Relaxed structures: Rh(111) on ScPO4(100) (zircon structure)

The metal film is strained to fit the substrate, and the learned potential PET-MAD placed it. DFT then relaxed the substrate's upper half and the film's two nearest planes, with the rest of the film rigid.

The strained film alone (48 Rh atoms), relaxed in r2SCAN+rVV10:
48
Lattice="5.7897 0 0 0 13.1301 0 0 0 28.5145" pbc="T T F"
Rh 2.816 0.531 16.48
Rh 5.768 0.632 16.515
Rh 1.515 2.753 16.489
Rh 4.208 2.788 16.506
Rh 0.034 4.91 16.487
Rh 2.762 4.995 16.508
Rh 4.341 7.1 16.483
Rh 1.343 7.184 16.509
Rh 2.909 9.348 16.506
Rh 5.652 9.324 16.49
Rh 1.317 11.492 16.494
Rh 4.375 11.546 16.503
Rh 1.413 1.208 18.641
Rh 4.278 1.206 18.633
Rh 5.743 3.384 18.623
Rh 4.303 5.576 18.62
Rh 2.853 7.767 18.629
Rh 5.724 7.777 18.644
Rh 1.397 9.954 18.627
Rh 2.839 12.141 18.62
Rh 2.846 3.407 18.658
Rh 1.383 5.591 18.654
Rh 4.287 9.968 18.655
Rh 5.744 12.158 18.653
Rh 2.843 1.848 20.747
Rh 5.738 1.848 20.747
Rh 1.395 4.037 20.747
Rh 4.29 4.037 20.747
Rh 2.843 6.225 20.747
Rh 5.738 6.225 20.747
Rh 1.395 8.414 20.747
Rh 4.29 8.414 20.747
Rh 2.843 10.602 20.747
Rh 5.738 10.602 20.747
Rh 1.395 12.79 20.747
Rh 4.29 12.79 20.747
Rh 2.843 0.39 22.934
Rh 5.738 0.39 22.934
Rh 1.395 2.578 22.934
Rh 4.29 2.578 22.934
Rh 2.843 4.766 22.934
Rh 5.738 4.766 22.934
Rh 1.395 6.955 22.934
Rh 4.29 6.955 22.934
Rh 2.843 9.143 22.934
Rh 5.738 9.143 22.934
Rh 1.395 11.331 22.934
Rh 4.29 11.331 22.934

The substrate's slab alone (48 O, 12 P and 12 Sc atoms), relaxed in r2SCAN+rVV10:
72
Lattice="5.7897 0 0 0 13.1301 0 0 0 28.5145" pbc="T T F"
O 3.948 0.001 5.501
O 3.288 3.282 5.5
O 3.948 6.566 5.501
O 3.288 9.847 5.5
P 2.901 0 6.591
O 1.878 1.169 6.576
O 5.36 2.115 6.573
P 4.336 3.283 6.59
O 5.359 4.452 6.573
O 1.876 5.397 6.571
P 2.901 6.565 6.591
O 1.878 7.734 6.576
O 5.36 8.68 6.573
P 4.336 9.848 6.59
O 5.359 11.017 6.573
O 1.876 11.962 6.571
Sc 5.697 0 6.744
Sc 1.54 3.284 6.745
Sc 5.697 6.565 6.744
Sc 1.54 9.849 6.745
O 3.431 3.284 7.872
O 3.805 6.563 7.872
O 3.431 9.849 7.872
O 3.805 13.128 7.872
O 0.467 -0.001 8.785
O 0.98 3.283 8.785
O 0.467 6.564 8.785
O 0.98 9.848 8.785
P 1.447 0 9.972
Sc 4.342 0 9.972
O 2.422 1.187 9.972
O 4.815 2.095 9.972
P 0 3.283 9.972
Sc 2.895 3.283 9.972
O 4.815 4.47 9.972
O 2.422 5.378 9.972
P 1.447 6.565 9.972
Sc 4.342 6.565 9.972
O 2.422 7.752 9.972
O 4.815 8.66 9.972
P 0 9.847 9.972
Sc 2.895 9.847 9.972
O 4.815 11.035 9.972
O 2.422 11.943 9.972
O 0.466 0 11.158
O 0.981 3.283 11.157
O 0.466 6.565 11.158
O 0.981 9.848 11.157
O 3.432 3.284 12.069
O 3.805 6.562 12.068
O 3.432 9.849 12.069
O 3.805 13.127 12.068
Sc 5.698 -0.001 13.2
Sc 1.543 3.283 13.199
Sc 5.698 6.564 13.2
Sc 1.543 9.848 13.199
P 2.901 -0.001 13.35
O 1.88 1.169 13.364
O 5.36 2.113 13.367
P 4.337 3.282 13.351
O 5.36 4.45 13.369
O 1.876 5.397 13.369
P 2.901 6.564 13.35
O 1.88 7.734 13.364
O 5.36 8.678 13.367
P 4.337 9.847 13.351
O 5.36 11.015 13.369
O 1.876 11.962 13.369
O 3.949 -0.001 14.44
O 3.29 3.28 14.441
O 3.949 6.564 14.44
O 3.29 9.845 14.441

The strained film alone (48 Rh atoms), relaxed in r2SCAN+rVV10:
48
Lattice="5.7897 0 0 0 13.1301 0 0 0 28.5145" pbc="T T F"
Rh 0.381 0.957 16.845
Rh 3.276 0.957 16.845
Rh 1.828 3.146 16.845
Rh 4.723 3.146 16.845
Rh 0.381 5.334 16.845
Rh 3.276 5.334 16.845
Rh 1.828 7.523 16.845
Rh 4.723 7.522 16.845
Rh 0.381 9.711 16.845
Rh 3.276 9.711 16.845
Rh 1.828 11.899 16.845
Rh 4.723 11.899 16.845
Rh 1.829 1.583 18.982
Rh 4.724 1.583 18.982
Rh 0.381 3.771 18.982
Rh 3.276 3.771 18.982
Rh 1.829 5.96 18.982
Rh 4.724 5.96 18.982
Rh 0.381 8.148 18.982
Rh 3.276 8.148 18.982
Rh 1.829 10.336 18.982
Rh 4.724 10.336 18.982
Rh 0.381 12.525 18.982
Rh 3.276 12.525 18.982
Rh 1.829 0.036 21.092
Rh 4.723 0.036 21.092
Rh 0.381 2.224 21.092
Rh 3.276 2.224 21.092
Rh 1.829 4.413 21.092
Rh 4.723 4.413 21.092
Rh 0.381 6.601 21.092
Rh 3.276 6.601 21.092
Rh 1.829 8.789 21.092
Rh 4.723 8.789 21.092
Rh 0.381 10.978 21.092
Rh 3.276 10.978 21.092
Rh 0.381 0.765 23.279
Rh 3.276 0.765 23.279
Rh 1.829 2.954 23.279
Rh 4.724 2.954 23.279
Rh 0.381 5.142 23.279
Rh 3.276 5.142 23.279
Rh 1.829 7.33 23.279
Rh 4.724 7.33 23.279
Rh 0.381 9.519 23.279
Rh 3.276 9.519 23.279
Rh 1.829 11.707 23.279
Rh 4.724 11.707 23.279
